Relaxed structures from a DFT study of the reaction N2H4(g) → N2H3* + H* (dissociative adsorption; N2H3 goes to the Al rest atom and H to the Al adatom) at an adatom and the nearest rest atom (bare Al and bare Al) on clean AlN(0001)-2×2 with Al adatoms

They can include metastable forms and reference structures, such as a clean host or a free molecule. Learned potentials proposed many of the starting structures, and made any amorphous part.

A slab (Al51B3F9H13N50), relaxed in r2SCAN+rVV10 with the first 45 atoms held:
126
Lattice="10.7519 0 0 -5.3759 9.3114 0 0 0 27.5" pbc="T T F"
F 3.006 1.156 6
F 8.248 2.026 6
F -0.502 3.026 6
F -2.37 4.259 6
F 2.872 5.129 6
F 4.874 6.13 6
F 3.006 7.363 6
F -2.504 8.233 6
F -0.502 9.234 6
B 3.584 0 6.457
B -1.792 3.104 6.457
B 3.584 6.208 6.457
H 8.96 0 6.987
H 0.896 1.552 6.987
H 6.272 1.552 6.987
H 3.584 3.104 6.987
H 0.896 4.656 6.987
H 6.272 4.656 6.987
H -1.792 6.208 6.987
H -4.48 7.76 6.987
H 0.896 7.76 6.987
N 3.584 0 7.997
N 8.96 0 7.997
N 0.896 1.552 7.997
N 6.272 1.552 7.997
N -1.792 3.104 7.997
N 3.584 3.104 7.997
N 0.896 4.656 7.997
N 6.272 4.656 7.997
N -1.792 6.208 7.997
N 3.584 6.208 7.997
N -4.48 7.76 7.997
N 0.896 7.76 7.997
Al 1.792 0 8.585
Al 7.168 0 8.585
Al -0.896 1.552 8.585
Al 4.48 1.552 8.585
Al 1.792 3.104 8.585
Al 7.168 3.104 8.585
Al -0.896 4.656 8.585
Al 4.48 4.656 8.585
Al -3.584 6.208 8.585
Al 1.792 6.208 8.585
Al -0.896 7.76 8.585
Al 4.48 7.76 8.585
N 1.782 0.003 10.47
N -0.887 1.544 10.468
N 4.482 1.558 10.472
N 1.79 3.099 10.462
N 7.159 3.107 10.471
N 4.486 4.648 10.472
N -0.891 4.662 10.47
N 1.783 6.21 10.471
N 7.164 6.207 10.464
N -0.889 7.756 10.471
N 4.485 7.767 10.473
N 1.792 9.308 10.465
Al 3.578 -0.001 11.075
Al 8.964 0.005 11.092
Al 0.896 1.55 11.112
Al 6.272 1.553 11.085
Al -1.79 3.098 11.069
Al 3.581 3.105 11.092
Al 0.9 4.653 11.089
Al 6.271 4.656 11.103
Al -1.792 6.211 11.083
Al 3.583 6.206 11.068
Al -4.477 7.766 11.095
Al 0.895 7.757 11.104
N 8.963 3.093 12.949
N 8.96 0.008 12.967
N 6.278 1.549 12.958
N 0.896 1.553 13.003
N 3.575 3.107 12.967
N 0.907 4.646 12.961
N 6.273 4.659 13
N -1.799 6.217 12.952
N 3.581 6.203 12.952
N -4.471 7.767 12.972
N 0.895 7.758 13.002
N -1.803 9.309 12.961
Al -0.897 4.657 13.546
Al 1.793 0.002 13.628
Al 7.179 0.012 13.583
Al 4.479 1.55 13.56
Al 9.852 1.554 13.616
Al 1.793 3.105 13.624
Al 7.183 3.09 13.573
Al 4.462 4.655 13.582
Al -3.574 6.226 13.591
Al 1.799 6.186 13.583
Al -0.918 7.762 13.584
Al 4.481 7.758 13.563
N 4.49 1.55 15.399
N -0.902 4.672 15.371
N 4.479 7.751 15.402
N 1.791 0.006 15.532
N 7.176 0.002 15.482
N 9.842 1.55 15.515
N 1.798 3.104 15.52
N 7.179 3.095 15.468
N 4.471 4.651 15.484
N -3.579 6.219 15.493
N 1.793 6.189 15.484
N -0.911 7.762 15.486
Al 6.277 4.651 15.922
Al 0.893 7.752 15.921
Al 0.873 1.569 16.127
Al 6.272 1.554 16.128
Al -1.776 3.144 16.139
Al 3.604 3.08 16.146
Al 3.585 6.213 16.142
Al 6.248 7.757 16.149
Al 3.592 9.283 16.144
Al 3.604 0.022 16.151
Al 0.856 4.648 16.153
Al -1.777 6.185 16.159
Al 4.576 1.551 17.956
Al -0.899 4.633 17.967
Al 4.445 7.703 17.959
N 1.05 1.482 18.132
H 1.393 0.523 18.276
H 1.846 2.1 18.337
H 9.895 1.386 18.699
N 0 1.788 19.083
H 0.208 1.263 19.93

A slab (Al51B3F9H13N50), relaxed in r2SCAN+rVV10 with the first 45 atoms held:
126
Lattice="10.7519 0 0 -5.3759 9.3114 0 0 0 27.5" pbc="T T F"
F 3.006 1.156 6
F 8.248 2.026 6
F -0.502 3.026 6
F -2.37 4.259 6
F 2.872 5.129 6
F 4.874 6.13 6
F 3.006 7.363 6
F -2.504 8.233 6
F -0.502 9.234 6
B 3.584 0 6.457
B -1.792 3.104 6.457
B 3.584 6.208 6.457
H 8.96 0 6.987
H 0.896 1.552 6.987
H 6.272 1.552 6.987
H 3.584 3.104 6.987
H 0.896 4.656 6.987
H 6.272 4.656 6.987
H -1.792 6.208 6.987
H -4.48 7.76 6.987
H 0.896 7.76 6.987
N 3.584 0 7.997
N 8.96 0 7.997
N 0.896 1.552 7.997
N 6.272 1.552 7.997
N -1.792 3.104 7.997
N 3.584 3.104 7.997
N 0.896 4.656 7.997
N 6.272 4.656 7.997
N -1.792 6.208 7.997
N 3.584 6.208 7.997
N -4.48 7.76 7.997
N 0.896 7.76 7.997
Al 1.792 0 8.585
Al 7.168 0 8.585
Al -0.896 1.552 8.585
Al 4.48 1.552 8.585
Al 1.792 3.104 8.585
Al 7.168 3.104 8.585
Al -0.896 4.656 8.585
Al 4.48 4.656 8.585
Al -3.584 6.208 8.585
Al 1.792 6.208 8.585
Al -0.896 7.76 8.585
Al 4.48 7.76 8.585
N 1.781 0.004 10.468
N -0.888 1.545 10.47
N 4.483 1.559 10.471
N 1.789 3.1 10.462
N 7.161 3.108 10.471
N 4.487 4.649 10.471
N -0.892 4.661 10.472
N 1.782 6.209 10.472
N 7.165 6.206 10.465
N -0.889 7.754 10.471
N 4.483 7.768 10.473
N 1.793 9.308 10.464
Al 3.578 -0.001 11.069
Al 8.964 0.007 11.095
Al 0.895 1.55 11.112
Al 6.275 1.553 11.083
Al -1.79 3.098 11.075
Al 3.579 3.106 11.089
Al 0.899 4.653 11.092
Al 6.271 4.653 11.104
Al -1.791 6.209 11.085
Al 3.583 6.206 11.068
Al -4.478 7.765 11.092
Al 0.897 7.759 11.103
N -1.803 9.308 12.949
N 8.961 0.011 12.972
N 6.283 1.55 12.952
N 0.897 1.552 13.003
N 3.57 3.109 12.961
N 8.963 3.093 12.961
N 0.903 4.649 12.968
N 6.271 4.654 13.001
N -1.798 6.212 12.958
N 3.581 6.203 12.952
N -4.474 7.764 12.967
N 0.899 7.762 12.999
Al 4.482 1.552 13.546
Al 7.179 0.017 13.59
Al -0.895 1.554 13.628
Al 1.792 3.105 13.625
Al 7.181 3.086 13.584
Al -0.897 4.653 13.561
Al 4.458 4.651 13.583
Al -3.58 6.223 13.584
Al 1.8 6.191 13.582
Al -0.915 7.766 13.573
Al 4.478 7.759 13.563
Al -3.581 9.309 13.617
N 4.498 1.555 15.371
N -0.903 4.663 15.399
N 4.472 7.754 15.402
N 7.176 0.01 15.492
N -0.891 1.553 15.532
N 1.789 3.109 15.521
N 7.178 3.092 15.486
N 4.463 4.648 15.484
N -3.587 6.215 15.482
N 1.792 6.197 15.484
N -0.909 7.765 15.468
N -3.579 9.299 15.516
Al 6.267 4.65 15.923
Al 0.889 7.761 15.923
Al 3.612 0.033 16.139
Al 0.921 1.54 16.13
Al 0.864 4.661 16.146
Al -1.79 6.209 16.128
Al 3.587 6.212 16.142
Al 6.242 7.752 16.145
Al 3.594 9.289 16.149
Al 6.246 1.553 16.157
Al -1.783 3.132 16.151
Al 3.598 3.065 16.152
Al 4.466 1.537 17.966
Al -0.945 4.737 17.956
Al 4.447 7.701 17.958
N 0.768 1.655 18.136
H -0.236 1.49 18.285
H 0.923 2.65 18.341
H -3.742 9.259 18.687
N 1.548 0.885 19.084
H 0.98 0.788 19.923

A slab (Al51B3F9H13N50), relaxed in r2SCAN+rVV10 with the first 45 atoms held:
126
Lattice="10.7519 0 0 -5.3759 9.3114 0 0 0 27.5" pbc="T T F"
F 3.006 1.156 6
F 8.248 2.026 6
F -0.502 3.026 6
F -2.37 4.259 6
F 2.872 5.129 6
F 4.874 6.13 6
F 3.006 7.363 6
F -2.504 8.233 6
F -0.502 9.234 6
B 3.584 0 6.457
B -1.792 3.104 6.457
B 3.584 6.208 6.457
H 8.96 0 6.987
H 0.896 1.552 6.987
H 6.272 1.552 6.987
H 3.584 3.104 6.987
H 0.896 4.656 6.987
H 6.272 4.656 6.987
H -1.792 6.208 6.987
H -4.48 7.76 6.987
H 0.896 7.76 6.987
N 3.584 0 7.997
N 8.96 0 7.997
N 0.896 1.552 7.997
N 6.272 1.552 7.997
N -1.792 3.104 7.997
N 3.584 3.104 7.997
N 0.896 4.656 7.997
N 6.272 4.656 7.997
N -1.792 6.208 7.997
N 3.584 6.208 7.997
N -4.48 7.76 7.997
N 0.896 7.76 7.997
Al 1.792 0 8.585
Al 7.168 0 8.585
Al -0.896 1.552 8.585
Al 4.48 1.552 8.585
Al 1.792 3.104 8.585
Al 7.168 3.104 8.585
Al -0.896 4.656 8.585
Al 4.48 4.656 8.585
Al -3.584 6.208 8.585
Al 1.792 6.208 8.585
Al -0.896 7.76 8.585
Al 4.48 7.76 8.585
N 1.781 0.005 10.469
N -0.886 1.545 10.469
N 4.482 1.56 10.472
N 1.79 3.1 10.463
N 7.161 3.107 10.471
N 4.486 4.647 10.472
N -0.891 4.662 10.472
N 1.782 6.208 10.472
N 7.165 6.207 10.464
N -0.889 7.755 10.471
N 4.484 7.766 10.471
N 1.793 9.308 10.464
Al 3.577 0 11.071
Al 8.965 0.006 11.091
Al 0.896 1.552 11.116
Al 6.273 1.553 11.084
Al -1.789 3.098 11.071
Al 3.578 3.105 11.095
Al 0.9 4.651 11.095
Al 6.27 4.654 11.101
Al -1.791 6.21 11.084
Al 3.583 6.205 11.068
Al -4.478 7.767 11.091
Al 0.896 7.757 11.101
N 8.963 0.01 12.964
N 6.28 1.55 12.956
N 0.899 1.556 13.01
N 3.571 3.106 12.971
N 8.963 3.093 12.953
N 0.905 4.645 12.971
N 6.271 4.656 12.996
N -1.798 6.213 12.956
N 3.58 6.201 12.951
N -4.473 7.768 12.964
N 0.897 7.759 12.996
N -1.803 9.309 12.953
Al 1.794 -0.001 13.624
Al 7.182 0.012 13.579
Al 4.479 1.549 13.555
Al -0.898 1.554 13.624
Al 1.794 3.107 13.643
Al 7.182 3.09 13.574
Al -0.898 4.653 13.555
Al 4.461 4.652 13.583
Al -3.581 6.226 13.579
Al 1.798 6.189 13.583
Al -0.915 7.766 13.574
Al 4.479 7.758 13.557
N 4.492 1.546 15.389
N -0.907 4.664 15.389
N 4.474 7.749 15.393
N 7.184 0.002 15.474
N 9.851 1.552 15.524
N 7.181 3.096 15.472
N 4.471 4.646 15.485
N -3.59 6.222 15.474
N 1.788 6.195 15.485
N -0.909 7.767 15.472
N -3.581 9.308 15.524
N 1.799 3.116 15.553
Al 6.277 4.654 15.926
Al 0.892 7.763 15.926
Al 3.603 0.024 16.148
Al 6.274 1.548 16.119
Al 0.899 1.557 16.138
Al -1.781 3.132 16.147
Al -1.797 6.208 16.119
Al 3.586 6.211 16.137
Al 6.237 7.755 16.148
Al 3.597 9.279 16.148
Al 3.62 3.068 16.16
Al 0.847 4.669 16.161
Al 4.603 1.512 17.954
Al -0.992 4.742 17.954
Al 4.439 7.688 17.961
N 0.833 1.444 18.131
H 1.242 0.545 18.399
H -0.15 1.35 18.399
H 2.383 2.518 18.734
H 0.992 3.323 18.733
N 1.406 2.436 19.048
